Relaxed surfaces of CoFeSi2O6 (P21/c)

Miller indices refer to the conventional cell with roughly a = 9.7 Å, b = 9.0 Å, c = 5.2 Å, beta = 108.4°. A slab's termination, or an adsorbate's site, needn't be the most stable one. Unless it was free, the lattice is the bulk crystal's, which may come from another functional.

A (010) slab (8 Co, 8 Fe, 48 O and 16 Si atoms), relaxed in r2SCAN+U:
80
Lattice="3.1514 9.1767 0 -10.4825 0 0 0 0 23.1276" pbc="T T F"
O -3.14 8.08 7.073
O 2.102 8.077 7.078
O -5.465 5.708 7.26
O -0.219 5.71 7.265
Fe -7.02 6.796 7.32
Fe -1.77 6.807 7.316
O -6.674 1.248 8.514
O -1.441 1.246 8.515
Si -4.75 5.038 8.516
Si 0.493 5.036 8.519
Si -3.402 8.813 8.471
Si 1.838 8.809 8.475
O -4.647 3.428 8.595
O 0.598 3.426 8.592
Co -8.27 2.334 8.75
Co -3.039 2.332 8.752
O -8.387 5.55 8.811
O -3.149 5.553 8.805
O -4.709 8.209 9.292
O 0.531 8.205 9.297
O -2.095 8.266 9.34
O -7.34 8.27 9.35
O -5.747 5.541 9.799
O -0.503 5.54 9.8
Co -5.66 2.289 10.121
Co -0.422 2.284 10.105
O -7.348 3.497 10.122
O -2.108 3.503 10.114
Si -7.336 5.117 10.062
Si -2.095 5.125 10.054
Si -6.011 8.754 10.145
Si -0.773 8.754 10.146
O -9.175 1.197 10.17
O -3.935 1.195 10.18
O -7.874 5.838 11.382
O -2.632 5.851 11.372
Fe -4.374 6.769 11.363
Fe 0.867 6.764 11.363
O -6.666 1.151 11.566
O -1.419 1.152 11.567
O -5.905 8.029 11.57
O -0.668 8.02 11.569
Fe -8.221 2.385 11.762
Fe -2.967 2.401 11.769
O -4.695 3.333 11.753
O 0.543 3.332 11.751
Si -6.572 0.416 12.991
Si -1.328 0.419 12.991
O -5.228 5.674 13.002
O 0.023 5.675 13.007
Co -6.93 6.86 13.01
Co -1.685 6.864 13.001
O -3.406 7.975 12.954
O 1.842 7.978 12.96
Si -5.237 4.051 13.071
Si 0.006 4.053 13.071
O -6.825 3.633 13.336
O -1.59 3.646 13.326
O -5.253 0.901 13.801
O -0.017 0.914 13.809
O -7.885 0.961 13.825
O -2.645 0.962 13.82
O -4.189 3.628 14.327
O 1.054 3.621 14.323
Co -4.31 6.86 14.376
Co 0.938 6.855 14.38
O -7.937 5.749 14.53
O -2.699 5.758 14.528
Si -7.826 4.138 14.612
Si -2.585 4.147 14.611
O -5.914 7.932 14.624
O -0.663 7.926 14.632
Si -9.185 0.366 14.667
Si -3.94 0.361 14.667
Fe -5.556 2.385 15.811
Fe -0.313 2.386 15.821
O -7.119 3.467 15.872
O -1.87 3.477 15.864
O -9.43 1.106 16.063
O -4.19 1.106 16.059

A (010) slab (8 Co, 8 Fe, 48 O and 16 Si atoms), relaxed in r2SCAN+U:
80
Lattice="3.1514 9.1767 0 -10.4825 0 0 0 0 23.1276" pbc="T T F"
O -5.415 5.661 5.931
O -0.179 5.662 5.934
O -3.023 8.091 5.897
O 2.23 8.097 5.901
Fe -6.897 6.815 6.017
Fe -1.672 6.803 6.017
Si -4.786 4.999 7.24
Si 0.454 5.001 7.242
Si -3.553 8.782 7.238
Si 1.692 8.784 7.241
O -6.77 1.223 7.29
O -1.528 1.225 7.293
O -4.713 3.386 7.317
O 0.528 3.389 7.318
Co -8.361 2.302 7.487
Co -3.118 2.301 7.491
O -8.453 5.529 7.586
O -3.209 5.526 7.581
O -5.072 8.243 7.685
O 0.173 8.243 7.683
O -2.463 8.268 8.397
O 2.777 8.271 8.404
O -5.82 5.512 8.464
O -0.58 5.512 8.467
Si -7.379 5.087 8.801
Si -2.139 5.089 8.802
Si -6.184 8.703 8.832
Si -0.942 8.699 8.827
O -4.054 1.146 8.897
O -9.296 1.15 8.894
Co -5.748 2.279 8.863
Co -0.507 2.282 8.865
O -7.422 3.465 8.866
O -2.183 3.467 8.872
O -7.829 5.803 10.159
O -2.594 5.813 10.155
Fe -4.241 6.845 10.17
Fe 1.01 6.842 10.172
O -5.816 7.978 10.213
O -0.574 7.968 10.207
O -6.763 1.197 10.409
O -1.52 1.196 10.412
Fe -8.352 2.318 10.45
Fe -3.111 2.314 10.453
O -4.741 3.365 10.467
O 0.501 3.368 10.467
O -5.155 5.707 11.747
Co -1.595 6.882 11.74
O -3.295 8.021 11.727
O 1.957 8.023 11.734
Si -6.402 0.468 11.791
Si -1.157 0.47 11.796
Si -5.194 4.085 11.82
Si 0.049 4.089 11.821
O 0.096 5.711 11.751
Co -6.842 6.869 11.76
O -10.122 0.91 12.228
O -4.879 0.896 12.22
O -6.754 3.664 12.161
O -1.513 3.674 12.158
O -7.516 0.933 12.932
O -2.278 0.93 12.931
O 1.117 3.649 13.043
O -4.123 3.651 13.041
Co -4.22 6.885 13.135
Co 1.023 6.882 13.14
O -7.869 5.791 13.306
O -2.629 5.797 13.308
O -0.576 7.947 13.336
O -5.82 7.955 13.335
Si -9.033 0.395 13.387
Si -3.793 0.387 13.385
Si -7.79 4.177 13.382
Si -2.549 4.184 13.383
Fe -5.67 2.375 14.606
Fe -0.416 2.387 14.605
O -9.557 1.091 14.727
O -4.325 1.083 14.722
O -7.159 3.521 14.693
O -1.913 3.525 14.69

A (010) slab with CO added as an adsorbate (1 C, 8 Co, 8 Fe, 49 O and 16 Si atoms), relaxed in r2SCAN+U with the first 24 atoms held:
82
Lattice="3.1514 9.1767 0 -10.4825 0 0 0 0 23.1276" pbc="T T F"
O -5.415 5.661 5.931
O -0.179 5.662 5.934
O -3.023 8.091 5.897
O 2.23 8.097 5.901
Fe -6.897 6.815 6.017
Fe -1.672 6.803 6.017
Si -4.786 4.999 7.24
Si 0.454 5.001 7.242
Si -3.553 8.782 7.238
Si 1.692 8.784 7.241
O -6.77 1.223 7.29
O -1.528 1.225 7.293
O -4.713 3.386 7.317
O 0.528 3.389 7.318
Co -8.361 2.302 7.487
Co -3.118 2.301 7.491
O -8.453 5.529 7.586
O -3.209 5.526 7.581
O -5.072 8.243 7.685
O 0.173 8.243 7.683
O -2.463 8.268 8.397
O 2.777 8.271 8.404
O -5.82 5.512 8.464
O -0.58 5.512 8.467
Si -7.38 5.089 8.799
Si -2.137 5.089 8.802
Si -6.185 8.702 8.834
Si -0.941 8.695 8.827
O -4.054 1.143 8.896
O -9.298 1.151 8.897
Co -5.748 2.275 8.86
Co -0.505 2.284 8.864
O -7.421 3.466 8.863
O -2.18 3.466 8.87
O -7.83 5.8 10.16
O -2.591 5.81 10.157
Fe -4.243 6.837 10.167
Fe 1.007 6.839 10.219
O -5.82 7.973 10.214
O -0.575 7.966 10.208
O -6.779 1.191 10.397
O -1.513 1.189 10.405
Fe -8.355 2.33 10.443
Fe -3.103 2.309 10.445
O -4.731 3.359 10.457
O 0.508 3.395 10.474
O -5.16 5.691 11.743
Co -1.592 6.881 11.747
O -3.305 8.018 11.721
Si -6.423 0.464 11.782
Si -1.169 0.462 11.794
Si -5.185 4.068 11.814
Si 0.064 4.11 11.835
O 0.128 5.732 11.819
Co -6.852 6.852 11.751
O 1.947 8.016 11.759
O -10.141 0.907 12.241
O -4.912 0.919 12.221
O -6.737 3.617 12.156
O -1.5 3.69 12.163
O -7.537 0.92 12.925
O -2.307 0.936 12.907
O -4.112 3.641 13.037
O 1.124 3.62 13.052
Co -4.232 6.877 13.124
O -7.839 5.743 13.273
O -2.64 5.798 13.32
Co 1.057 6.929 13.275
O -5.839 7.942 13.35
O -0.622 7.952 13.294
Si -9.047 0.382 13.387
Si -3.818 0.388 13.362
Si -7.775 4.137 13.37
Si -2.543 4.187 13.383
Fe -5.651 2.368 14.603
Fe -0.388 2.41 14.575
O -9.568 1.073 14.734
O -4.316 1.068 14.723
O -7.151 3.498 14.694
O -1.899 3.528 14.69
C 1.888 7.762 15.044
O 2.275 7.887 16.091

A (010) slab with CO added as an adsorbate (1 C, 8 Co, 8 Fe, 49 O and 16 Si atoms, net moment 2 μB), relaxed in r2SCAN+U with the first 24 atoms held:
82
Lattice="3.1514 9.1767 0 -10.4825 0 0 0 0 23.1276" pbc="T T F"
O -5.415 5.661 5.931
O -0.179 5.662 5.934
O -3.023 8.091 5.897
O 2.23 8.097 5.901
Fe -6.897 6.815 6.017
Fe -1.672 6.803 6.017
Si -4.786 4.999 7.24
Si 0.454 5.001 7.242
Si -3.553 8.782 7.238
Si 1.692 8.784 7.241
O -6.77 1.223 7.29
O -1.528 1.225 7.293
O -4.713 3.386 7.317
O 0.528 3.389 7.318
Co -8.361 2.302 7.487
Co -3.118 2.301 7.491
O -8.453 5.529 7.586
O -3.209 5.526 7.581
O -5.072 8.243 7.685
O 0.173 8.243 7.683
O -2.463 8.268 8.397
O 2.777 8.271 8.404
O -5.82 5.512 8.464
O -0.58 5.512 8.467
Si -7.381 5.088 8.798
Si -2.137 5.088 8.8
Si -6.186 8.705 8.834
Si -0.941 8.694 8.827
O -4.051 1.141 8.9
O -9.297 1.155 8.901
Co -5.747 2.273 8.861
Co -0.503 2.286 8.868
O -7.419 3.465 8.861
O -2.179 3.465 8.87
O -7.832 5.797 10.156
O -2.591 5.806 10.157
Fe -4.251 6.83 10.162
Fe 1.012 6.845 10.227
O -5.819 7.976 10.213
O -0.58 7.958 10.205
O -6.778 1.192 10.397
O -1.504 1.19 10.403
Fe -8.351 2.34 10.448
Fe -3.096 2.307 10.45
O -4.729 3.352 10.465
O 0.52 3.425 10.492
O -5.164 5.693 11.745
Co -6.861 6.86 11.746
Co -1.6 6.876 11.735
O -3.314 8.008 11.715
O 1.938 8.001 11.745
Si -1.171 0.44 11.787
Si -6.431 0.454 11.778
Si -5.191 4.071 11.814
Si 0.073 4.122 11.861
O 0.159 5.756 11.881
O -6.75 3.635 12.147
O -4.918 0.887 12.225
O -1.497 3.715 12.16
O -10.152 0.899 12.254
O -7.548 0.918 12.912
O -2.315 0.931 12.889
O -4.119 3.639 13.042
O 1.118 3.612 13.081
Co -4.239 6.877 13.128
O -7.895 5.755 13.226
O -2.646 5.799 13.324
Co 1.006 6.849 13.309
O -0.59 7.916 13.255
Si -9.051 0.377 13.394
Si -3.807 0.361 13.35
Si -7.782 4.149 13.37
Si -2.546 4.189 13.387
O -5.843 7.936 13.354
Fe -5.619 2.375 14.58
Fe -0.383 2.402 14.587
O -4.317 1.031 14.711
O -9.552 1.077 14.742
O -7.111 3.531 14.681
O -1.903 3.517 14.685
C 1.626 7.576 14.858
O 2.01 7.93 15.86

A (010) slab with CO added as an adsorbate (1 C, 8 Co, 8 Fe, 49 O and 16 Si atoms), relaxed in r2SCAN+U with the first 24 atoms held:
82
Lattice="3.1514 9.1767 0 -10.4825 0 0 0 0 23.1276" pbc="T T F"
O -5.415 5.661 5.931
O -0.179 5.662 5.934
O -3.023 8.091 5.897
O 2.23 8.097 5.901
Fe -6.897 6.815 6.017
Fe -1.672 6.803 6.017
Si -4.786 4.999 7.24
Si 0.454 5.001 7.242
Si -3.553 8.782 7.238
Si 1.692 8.784 7.241
O -6.77 1.223 7.29
O -1.528 1.225 7.293
O -4.713 3.386 7.317
O 0.528 3.389 7.318
Co -8.361 2.302 7.487
Co -3.118 2.301 7.491
O -8.453 5.529 7.586
O -3.209 5.526 7.581
O -5.072 8.243 7.685
O 0.173 8.243 7.683
O -2.463 8.268 8.397
O 2.777 8.271 8.404
O -5.82 5.512 8.464
O -0.58 5.512 8.467
Si -7.379 5.087 8.802
Si -2.139 5.089 8.801
Si -6.185 8.702 8.831
Si -0.942 8.701 8.827
O -9.298 1.149 8.89
O -4.054 1.148 8.9
Co -5.747 2.28 8.865
Co -0.509 2.281 8.863
O -7.421 3.465 8.868
O -2.184 3.467 8.87
O -7.826 5.804 10.162
O -2.595 5.813 10.153
Fe -4.244 6.84 10.167
Fe 1.017 6.851 10.171
O -5.816 7.977 10.212
O -0.572 7.968 10.206
O -6.77 1.195 10.401
O -1.507 1.2 10.404
Fe -8.362 2.304 10.442
Fe -3.101 2.317 10.463
O -4.738 3.364 10.478
O 0.51 3.373 10.466
O 0.101 5.713 11.748
Co -1.597 6.88 11.735
O -3.3 8.02 11.721
O 1.964 8.032 11.736
Si -6.409 0.465 11.783
Si -1.156 0.483 11.799
Si -5.179 4.087 11.834
Si 0.042 4.092 11.813
O -5.153 5.709 11.755
Co -6.837 6.88 11.761
O -1.52 3.681 12.129
O -10.117 0.915 12.224
O -4.891 0.898 12.209
O -6.738 3.667 12.194
O -7.512 0.939 12.93
O -2.308 0.935 12.896
O -4.107 3.651 13.053
O 1.108 3.661 13.053
Co -4.216 6.888 13.136
Co 1.02 6.897 13.129
O -7.871 5.8 13.319
O -2.625 5.796 13.302
O -0.586 7.947 13.334
O -5.816 7.963 13.339
Si -9.036 0.404 13.386
Si -3.803 0.389 13.371
Si -7.792 4.19 13.387
Si -2.525 4.181 13.38
Fe -5.719 2.346 14.568
O -9.531 1.107 14.73
O -4.355 1.078 14.708
O -7.202 3.517 14.714
O -1.84 3.547 14.673
Fe -0.161 2.639 14.788
C 0.771 3.599 16.425
O 1.257 4.035 17.34

A (010) slab with H2O added as an adsorbate (8 Co, 8 Fe, 2 H, 49 O and 16 Si atoms), relaxed in r2SCAN+U with the first 24 atoms held:
83
Lattice="3.1514 9.1767 0 -10.4825 0 0 0 0 23.1276" pbc="T T F"
O -5.415 5.661 5.931
O -0.179 5.662 5.934
O -3.023 8.091 5.897
O 2.23 8.097 5.901
Fe -6.897 6.815 6.017
Fe -1.672 6.803 6.017
Si -4.786 4.999 7.24
Si 0.454 5.001 7.242
Si -3.553 8.782 7.238
Si 1.692 8.784 7.241
O -6.77 1.223 7.29
O -1.528 1.225 7.293
O -4.713 3.386 7.317
O 0.528 3.389 7.318
Co -8.361 2.302 7.487
Co -3.118 2.301 7.491
O -8.453 5.529 7.586
O -3.209 5.526 7.581
O -5.072 8.243 7.685
O 0.173 8.243 7.683
O -2.463 8.268 8.397
O 2.777 8.271 8.404
O -5.82 5.512 8.464
O -0.58 5.512 8.467
Si -7.379 5.087 8.803
Si -2.138 5.088 8.801
Si -6.185 8.703 8.831
Si -0.942 8.7 8.827
O -9.298 1.149 8.889
O -4.054 1.147 8.899
Co -5.747 2.281 8.867
Co -0.51 2.281 8.864
O -7.424 3.465 8.87
O -2.185 3.466 8.871
O -7.825 5.803 10.163
O -2.594 5.811 10.153
Fe -4.238 6.845 10.166
Fe 1.015 6.848 10.17
O -5.813 7.979 10.21
O -0.573 7.967 10.206
O -6.77 1.203 10.405
O -1.513 1.198 10.411
Fe -8.371 2.306 10.446
Fe -3.103 2.313 10.46
O -4.733 3.364 10.483
O 0.493 3.37 10.458
O 0.098 5.71 11.745
Co -1.598 6.876 11.736
O -3.294 8.023 11.717
O 1.965 8.032 11.733
Si -6.404 0.469 11.784
Si -1.15 0.483 11.804
Si -5.168 4.092 11.837
Si 0.043 4.086 11.816
O -5.147 5.713 11.752
Co -6.832 6.885 11.758
O -10.111 0.914 12.223
O -4.882 0.897 12.207
O -6.723 3.666 12.203
O -1.512 3.678 12.165
O -7.505 0.939 12.932
O -2.293 0.929 12.917
O 1.136 3.658 13.019
O -4.112 3.655 13.065
Co -4.211 6.893 13.135
Co 1.021 6.894 13.119
O -7.865 5.806 13.323
O -2.623 5.8 13.307
O -0.582 7.944 13.335
O -5.812 7.961 13.328
Si -9.035 0.405 13.391
Si -3.795 0.386 13.37
Si -7.795 4.196 13.368
Si -2.525 4.185 13.406
Fe -5.7 2.358 14.542
O -9.522 1.088 14.738
O -4.351 1.081 14.705
O -7.215 3.529 14.72
O -1.884 3.561 14.719
Fe -0.268 2.54 14.835
H -8.556 3.536 15.837
O 1.02 3.554 16.236
H 0.845 4.462 16.499

A (010) slab with H2O added as an adsorbate (8 Co, 8 Fe, 2 H, 49 O and 16 Si atoms), relaxed in r2SCAN+U with the first 24 atoms held:
83
Lattice="3.1514 9.1767 0 -10.4825 0 0 0 0 23.1276" pbc="T T F"
O -5.415 5.661 5.931
O -0.179 5.662 5.934
O -3.023 8.091 5.897
O 2.23 8.097 5.901
Fe -6.897 6.815 6.017
Fe -1.672 6.803 6.017
Si -4.786 4.999 7.24
Si 0.454 5.001 7.242
Si -3.553 8.782 7.238
Si 1.692 8.784 7.241
O -6.77 1.223 7.29
O -1.528 1.225 7.293
O -4.713 3.386 7.317
O 0.528 3.389 7.318
Co -8.361 2.302 7.487
Co -3.118 2.301 7.491
O -8.453 5.529 7.586
O -3.209 5.526 7.581
O -5.072 8.243 7.685
O 0.173 8.243 7.683
O -2.463 8.268 8.397
O 2.777 8.271 8.404
O -5.82 5.512 8.464
O -0.58 5.512 8.467
Si -7.378 5.087 8.805
Si -2.137 5.087 8.802
Si -6.184 8.699 8.83
Si -0.941 8.701 8.825
O -9.305 1.146 8.881
O -4.057 1.148 8.899
Co -5.749 2.291 8.869
Co -0.516 2.287 8.866
O -7.425 3.464 8.871
O -2.191 3.466 8.875
O -7.81 5.805 10.17
O -2.586 5.817 10.153
Fe -4.229 6.848 10.168
Fe 1.056 6.89 10.174
O -5.806 7.982 10.21
O -0.557 7.971 10.2
O -6.79 1.214 10.423
O -1.5 1.223 10.445
Fe -8.398 2.288 10.43
O 0.51 3.395 10.422
Fe -3.123 2.306 10.473
O -4.75 3.376 10.469
O 0.142 5.736 11.731
Co -1.57 6.883 11.727
O -3.275 8.034 11.711
Si -6.363 0.474 11.776
Si -1.121 0.511 11.836
Si 0.086 4.113 11.787
O -5.127 5.721 11.76
Co -6.806 6.891 11.771
O 2.001 8.058 11.754
Si -5.115 4.098 11.852
O -4.822 0.9 12.129
O -1.454 3.698 12.147
O -10.06 0.928 12.231
O -6.633 3.65 12.323
O -7.415 0.938 13.005
O -2.267 0.943 12.958
O -3.999 3.662 12.996
O 1.179 3.665 12.973
Co -4.166 6.89 13.136
Co 1.045 6.91 13.125
O -7.836 5.821 13.341
O -2.567 5.824 13.303
O -5.764 7.973 13.326
O -0.558 7.96 13.318
Si -8.991 0.41 13.408
Si -3.793 0.402 13.358
Si -7.778 4.211 13.398
Si -2.462 4.204 13.387
Fe -6.012 2.122 14.505
O -4.474 1.054 14.653
O -1.816 3.59 14.704
O -9.472 1.097 14.753
Fe -0.226 2.553 14.848
O -7.32 3.51 14.777
H -8.587 3.587 15.89
O 0.986 3.565 16.292
H 0.769 4.457 16.575
